Relaxed crystal structures

Ba2Cu2HgO4 (C2/m), relaxed in r2SCAN:
{"group": "I2/m", "cell": {"a": 5.949, "b": 5.407, "c": 10.584, "beta": 92.05}, "sites": [["Hg", "2a", 0, 0, 0], ["Ba", "4i", 0.775, 0, 0.3774], ["Cu", "4e", 0.75, 0.25, 0.75], ["O", "4i", 0.7741, 0, 0.1348], ["O", "4i", 0.7441, 0, 0.6329]]}
